Relaxed structures: Fm-3m Au(110) on Pbca PdS2(001)

8 cells of Au(110) on 3 of PdS2(001), with [1-10] along [010]; the film is strained by +0.0% and −4.4% in the plane and +3.3% along its normal. The learned potential PET-MAD placed the film on the substrate, for up to three pairs of terminations. DFT then relaxed up to 6 Å on each side of the interface, with the rest of the substrate held and the rest of the film rigid, and the same atoms of each slab alone.

The interface (Au64Pd36S72), relaxed in r2SCAN+rVV10:
172
Lattice="0 5.5589 0 -16.4398 0 0 0 0 46.08" pbc="T T F"
S -13.127 2.149 6.718
S -7.647 2.149 6.718
S -2.167 2.149 6.718
S -11.53 4.926 6.718
S -6.05 4.926 6.718
S -0.57 4.926 6.718
Pd -10.967 2.764 7.367
Pd -5.487 2.764 7.367
Pd -0.007 2.764 7.367
Pd -13.691 5.544 7.364
Pd -8.211 5.544 7.364
Pd -2.731 5.544 7.364
S -14.276 3.379 7.95
S -8.796 3.379 7.95
S -3.316 3.379 7.95
S -15.861 0.596 7.95
S -10.381 0.596 7.95
S -4.901 0.596 7.95
S -13.123 0.614 10.46
S -7.643 0.614 10.46
S -2.163 0.614 10.46
S -11.536 3.392 10.46
S -6.056 3.392 10.46
S -0.577 3.392 10.46
Pd -10.96 0 11.067
Pd -5.48 0 11.067
Pd 0 0 11.067
Pd -13.7 2.779 11.067
Pd -8.22 2.779 11.067
Pd -2.74 2.779 11.067
S -15.866 2.168 11.684
S -10.386 2.168 11.684
S -4.906 2.168 11.684
S -14.274 4.947 11.684
S -8.794 4.947 11.684
S -3.314 4.947 11.684
S -13.126 2.168 14.222
S -7.646 2.168 14.222
S -2.166 2.168 14.222
S -11.534 4.947 14.222
S -6.054 4.947 14.222
S -0.574 4.947 14.222
Pd -13.7 0 14.839
Pd -8.22 0 14.839
Pd -2.74 0 14.839
Pd -10.96 2.779 14.839
Pd -5.48 2.779 14.839
Pd 0 2.779 14.839
S -15.866 0.612 15.456
S -10.386 0.612 15.456
S -4.906 0.612 15.456
S -14.274 3.391 15.456
S -8.794 3.391 15.456
S -3.314 3.391 15.456
S -13.126 0.612 17.993
S -7.646 0.612 17.993
S -2.166 0.612 17.993
S -11.534 3.391 17.993
S -6.054 3.391 17.993
S -0.574 3.391 17.993
Pd -10.96 0 18.61
Pd -5.48 0 18.61
Pd 0 0 18.61
Pd -13.7 2.779 18.61
Pd -8.22 2.779 18.61
Pd -2.74 2.779 18.61
S -15.866 2.168 19.227
S -10.386 2.168 19.227
S -4.906 2.168 19.227
S -14.274 4.947 19.227
S -8.794 4.947 19.227
S -3.314 4.947 19.227
S -13.126 2.168 21.764
S -7.646 2.168 21.764
S -2.166 2.168 21.764
S -11.534 4.947 21.764
S -6.054 4.947 21.764
S -0.574 4.947 21.764
Pd -13.699 0.001 22.388
Pd -8.217 0.001 22.387
Pd -2.74 0.002 22.381
Pd -10.961 2.78 22.388
Pd -5.48 2.782 22.381
Pd -0.003 2.78 22.387
S -15.867 0.613 23.008
S -10.384 0.613 23.005
S -4.904 0.616 23.001
S -14.275 3.393 23.005
S -8.793 3.392 23.008
S -3.316 3.396 23
S -13.148 0.69 25.447
S -11.515 3.468 25.445
S -7.67 0.692 25.474
S -2.136 0.678 25.471
S -6.083 3.456 25.472
S -0.548 3.471 25.474
Pd -5.493 0.05 26.064
Pd -10.989 0.081 26.136
Pd -2.726 2.832 26.06
Pd -13.672 2.861 26.142
Pd -16.416 0.061 26.159
Pd -8.244 2.839 26.155
S -15.842 2.243 26.715
S -4.886 2.216 26.67
S -8.821 5.021 26.708
S -3.331 4.997 26.674
S -10.451 2.259 26.789
S -14.207 5.04 26.794
Au -12.39 2.464 28.843
Au -12.321 5.244 28.838
Au -8.227 2.462 29.029
Au -4.108 2.491 29.04
Au -0.069 2.47 29.033
Au -8.202 5.25 29.036
Au -0.043 5.241 29.029
Au -4.167 5.27 29.038
Au -14.355 1.074 30.342
Au -10.359 1.076 30.34
Au -14.356 3.855 30.344
Au -10.358 3.854 30.338
Au -6.193 1.089 30.419
Au -2.085 1.087 30.411
Au -6.188 3.866 30.414
Au -2.079 3.868 30.416
Au -16.422 2.474 31.881
Au -12.354 2.467 31.887
Au -8.289 2.476 31.9
Au -4.142 2.481 31.931
Au -12.359 5.247 31.887
Au -16.427 5.255 31.901
Au -8.294 5.253 31.88
Au -4.13 5.26 31.932
Au -14.4 1.084 33.383
Au -10.314 1.083 33.382
Au -6.212 1.086 33.391
Au -2.062 1.088 33.392
Au -14.4 3.863 33.381
Au -10.313 3.864 33.383
Au -6.213 3.868 33.391
Au -2.062 3.866 33.392
Au -12.357 2.475 34.888
Au -8.247 2.475 34.888
Au -4.137 2.475 34.888
Au -0.027 2.475 34.888
Au -12.357 5.255 34.888
Au -8.247 5.255 34.888
Au -4.137 5.255 34.888
Au -0.027 5.255 34.888
Au -14.412 1.085 36.368
Au -10.302 1.085 36.368
Au -6.192 1.085 36.368
Au -2.083 1.085 36.368
Au -14.412 3.865 36.368
Au -10.302 3.865 36.368
Au -6.192 3.865 36.368
Au -2.083 3.865 36.368
Au -12.356 2.472 37.971
Au -8.246 2.472 37.971
Au -4.136 2.472 37.971
Au -0.026 2.472 37.971
Au -12.356 5.251 37.971
Au -8.246 5.251 37.971
Au -4.136 5.251 37.971
Au -0.026 5.251 37.971
Au -14.408 1.081 39.323
Au -10.298 1.081 39.323
Au -6.188 1.081 39.323
Au -2.078 1.081 39.323
Au -14.408 3.861 39.323
Au -10.298 3.861 39.323
Au -6.188 3.861 39.323
Au -2.078 3.861 39.323

The strained slab of Fm-3m Au(110) alone (Au64), relaxed in r2SCAN+rVV10:
64
Lattice="0 5.5589 0 -16.4398 0 0 0 0 24" pbc="T T F"
Au -12.356 2.476 6.865
Au -8.246 2.476 6.865
Au -4.136 2.476 6.865
Au -0.027 2.476 6.865
Au -12.356 5.255 6.865
Au -8.246 5.255 6.865
Au -4.136 5.255 6.865
Au -0.027 5.255 6.865
Au -14.412 1.086 8.204
Au -10.302 1.086 8.204
Au -6.192 1.086 8.204
Au -2.082 1.086 8.204
Au -14.412 3.866 8.204
Au -10.302 3.866 8.204
Au -6.192 3.866 8.204
Au -2.082 3.866 8.204
Au -12.358 2.476 9.784
Au -8.248 2.476 9.784
Au -4.138 2.476 9.784
Au -0.028 2.476 9.784
Au -12.358 5.255 9.784
Au -8.248 5.255 9.784
Au -4.138 5.255 9.784
Au -0.028 5.255 9.784
Au -14.413 1.087 11.236
Au -10.303 1.087 11.236
Au -6.193 1.087 11.236
Au -2.083 1.087 11.236
Au -14.413 3.866 11.236
Au -10.303 3.866 11.236
Au -6.193 3.866 11.236
Au -2.083 3.866 11.236
Au -12.359 2.476 12.765
Au -8.249 2.476 12.765
Au -4.139 2.476 12.765
Au -0.029 2.476 12.765
Au -12.359 5.256 12.765
Au -8.249 5.256 12.765
Au -4.139 5.256 12.765
Au -0.029 5.256 12.765
Au -14.414 1.087 14.245
Au -10.304 1.087 14.245
Au -6.194 1.087 14.245
Au -2.084 1.087 14.245
Au -14.414 3.866 14.245
Au -10.304 3.866 14.245
Au -6.194 3.866 14.245
Au -2.084 3.866 14.245
Au -12.357 2.473 15.848
Au -8.248 2.473 15.848
Au -4.138 2.473 15.848
Au -0.028 2.473 15.848
Au -12.357 5.252 15.848
Au -8.248 5.252 15.848
Au -4.138 5.252 15.848
Au -0.028 5.252 15.848
Au -14.41 1.082 17.2
Au -10.3 1.082 17.2
Au -6.19 1.082 17.2
Au -2.08 1.082 17.2
Au -14.41 3.862 17.2
Au -10.3 3.862 17.2
Au -6.19 3.862 17.2
Au -2.08 3.862 17.2
